Relaxed crystal structures

Cr2TeO6 (P21212), relaxed in r2SCAN+U:
{"group": "P2_12_12", "cell": {"a": 4.44, "b": 4.944, "c": 8.546}, "sites": [["Te", "2a", 0, 0, 0.7457], ["Cr", "2a", 0, 0, 0.3996], ["Cr", "2b", 0, 0.5, 0.9347], ["O", "4c", 0.2392, 0.3249, 0.7628], ["O", "4c", 0.2302, 0.8387, 0.5798], ["O", "4c", 0.2339, 0.8306, 0.9081]]}

CrO(SO4) (C2/c), relaxed in r2SCAN+U:
{"group": "C2/c", "cell": {"a": 7.16, "b": 7.171, "c": 6.93, "beta": 118.93}, "sites": [["Cr", "4b", 0, 0.5, 0], ["S", "4e", 0, 0.1185, 0.25], ["O", "4e", 0, 0.5573, 0.25], ["O", "8f", 0.1852, -0.0072, 0.3409], ["O", "8f", -0.0033, 0.2337, 0.0712]]}

CrO2 (P41212), relaxed in r2SCAN+U:
{"group": "P4_12_12", "cell": {"a": 5.141, "c": 6.915}, "sites": [["Cr", "4a", 0.3332, 0.3332, 0], ["O", "8b", 0.2308, 0.1651, 0.2092]]}

YbCrTeO6 (P21212), relaxed in r2SCAN+U:
{"group": "P2_12_12", "cell": {"a": 4.799, "b": 5.075, "c": 8.774}, "sites": [["Te", "2a", 0, 0, 0.7589], ["Yb", "2a", 0, 0, 0.384], ["Cr", "2b", 0, 0.5, 0.9433], ["O", "4c", 0.2128, 0.3173, 0.7789], ["O", "4c", 0.2222, 0.8571, 0.5984], ["O", "4c", 0.2286, 0.827, 0.9131]]}

YbCrTeO6 (P21212), relaxed in r2SCAN+U:
{"group": "P2_12_12", "cell": {"a": 4.58, "b": 5.116, "c": 9.027}, "sites": [["Te", "2a", 0, 0, 0.7269], ["Cr", "2a", 0, 0, 0.4028], ["Yb", "2b", 0, 0.5, 0.9392], ["O", "4c", 0.2451, 0.3115, 0.7453], ["O", "4c", 0.2217, 0.8342, 0.573], ["O", "4c", 0.2269, 0.8492, 0.8843]]}

CrTeO3 (Pnma), relaxed in r2SCAN+U:
{"group": "Pnma", "cell": {"a": 6.253, "b": 7.264, "c": 5.8}, "sites": [["Te", "4c", 0.001, 0.25, 0.0018], ["Cr", "4b", 0, 0, 0.5], ["O", "4c", 0.0437, 0.25, 0.3308], ["O", "8d", 0.196, 0.0597, 0.9176]]}
